Relaxed surfaces of Ba2PdO3 (Immm)

Miller indices refer to the conventional cell with roughly a = 3.8 Å, b = 4.1 Å, c = 13.3 Å. A slab's termination, or an adsorbate's site, needn't be the most stable one. Unless it was free, the lattice is the bulk crystal's, which may come from another functional.

A (001) slab (6 Ba, 9 O and 3 Pd atoms), relaxed in r2SCAN with the first 6 atoms held:
18
Lattice="3.8487 0 0 0 4.1024 0 0 0 33.2301" pbc="T T F"
O 1.924 2.051 14.557
Ba 0 0 14.679
O 1.924 0 16.615
Pd 1.924 2.051 16.615
Ba 0 0 18.551
O 1.924 2.051 18.673
O 0 0 7.922
Ba 1.924 2.051 8
O 0 2.051 9.884
Pd 0 0 9.962
Ba 1.924 2.051 11.893
O 0 0 12.031
O 0 0 21.199
Ba 1.924 2.051 21.337
Pd 0 0 23.268
O 0 2.051 23.346
Ba 1.924 2.051 25.23
O 0 0 25.308
